Relaxed structures from a DFT study of SiF adsorbed on W(110)

They can include metastable forms and reference structures, such as a clean host or a free molecule. Learned potentials proposed many of the starting structures, and made any amorphous part.

A slab (FSiW64), relaxed in rev-vdW-DF2 with the first 32 atoms held:
66
Lattice="10.9878 0 0 -3.6626 10.3594 0 0 0 25" pbc="T T F"
W 0 0 6
W 2.747 0 6
W 5.494 0 6
W 8.241 0 6
W -0.916 2.59 6
W 1.831 2.59 6
W 4.578 2.59 6
W 7.325 2.59 6
W -1.831 5.18 6
W 0.916 5.18 6
W 3.663 5.18 6
W 6.41 5.18 6
W -2.747 7.769 6
W 0 7.769 6
W 2.747 7.769 6
W 5.494 7.769 6
W 0.916 1.295 8.243
W 3.663 1.295 8.243
W 6.41 1.295 8.243
W 9.156 1.295 8.243
W 0 3.885 8.243
W 2.747 3.885 8.243
W 5.494 3.885 8.243
W 8.241 3.885 8.243
W -0.916 6.475 8.243
W 1.831 6.475 8.243
W 4.578 6.475 8.243
W 7.325 6.475 8.243
W -1.831 9.064 8.243
W 0.916 9.064 8.243
W 3.663 9.064 8.243
W 6.41 9.064 8.243
W 0.016 0.022 10.454
W 8.246 0.001 10.496
W 1.831 2.59 10.488
W 4.583 2.58 10.489
W 7.325 2.59 10.488
W 10.068 2.599 10.489
W 0.905 5.181 10.489
W 3.647 5.157 10.454
W 6.404 5.179 10.496
W 9.141 5.191 10.498
W -2.748 7.774 10.496
W 0 7.769 10.488
W 2.748 7.764 10.496
W 5.494 7.769 10.489
W 1.847 10.348 10.498
W -0.905 10.358 10.489
W 0.916 1.295 12.636
W 2.747 3.885 12.636
W 3.667 1.292 12.656
W 6.421 1.276 12.66
W 9.146 1.314 12.658
W -0.004 3.888 12.656
W 5.504 3.866 12.658
W 8.229 3.904 12.66
W 4.527 6.403 12.654
W -0.938 6.48 12.66
W 1.81 6.478 12.658
W 7.296 6.495 12.738
W 3.691 9.044 12.738
W -1.81 9.061 12.658
W 0.937 9.059 12.66
W 6.46 9.137 12.654
Si 5.493 7.77 14.451
F 5.491 7.771 16.062

A slab (FSiW64), relaxed in rev-vdW-DF2 with the first 32 atoms held:
66
Lattice="10.9878 0 0 -3.6626 10.3594 0 0 0 25" pbc="T T F"
W 0 0 6
W 2.747 0 6
W 5.494 0 6
W 8.241 0 6
W -0.916 2.59 6
W 1.831 2.59 6
W 4.578 2.59 6
W 7.325 2.59 6
W -1.831 5.18 6
W 0.916 5.18 6
W 3.663 5.18 6
W 6.41 5.18 6
W -2.747 7.769 6
W 0 7.769 6
W 2.747 7.769 6
W 5.494 7.769 6
W 0.916 1.295 8.243
W 3.663 1.295 8.243
W 6.41 1.295 8.243
W 9.156 1.295 8.243
W 0 3.885 8.243
W 2.747 3.885 8.243
W 5.494 3.885 8.243
W 8.241 3.885 8.243
W -0.916 6.475 8.243
W 1.831 6.475 8.243
W 4.578 6.475 8.243
W 7.325 6.475 8.243
W -1.831 9.064 8.243
W 0.916 9.064 8.243
W 3.663 9.064 8.243
W 6.41 9.064 8.243
W -0.001 0.005 10.496
W 2.747 0 10.489
W 8.241 0 10.489
W -0.9 2.612 10.454
W 1.842 2.589 10.489
W 4.594 2.579 10.498
W 7.33 2.59 10.496
W 0.915 5.18 10.488
W 3.667 5.17 10.489
W 6.409 5.18 10.489
W 9.152 5.189 10.489
W 2.731 7.747 10.454
W -0.011 7.77 10.489
W 5.489 7.769 10.496
W 8.225 7.78 10.498
W 1.832 10.354 10.496
W 0 3.885 12.636
W 1.831 6.474 12.636
W 0.936 1.292 12.658
W 3.684 1.29 12.66
W 6.438 1.274 12.739
W 9.207 1.366 12.655
W 2.751 3.881 12.656
W 5.506 3.866 12.661
W 8.23 3.903 12.658
W -0.92 6.478 12.656
W 4.588 6.455 12.658
W 7.313 6.493 12.66
W 3.611 8.991 12.654
W -1.853 9.069 12.66
W 0.894 9.068 12.658
W 6.38 9.085 12.738
Si 4.578 10.357 14.45
F 4.579 10.35 16.062
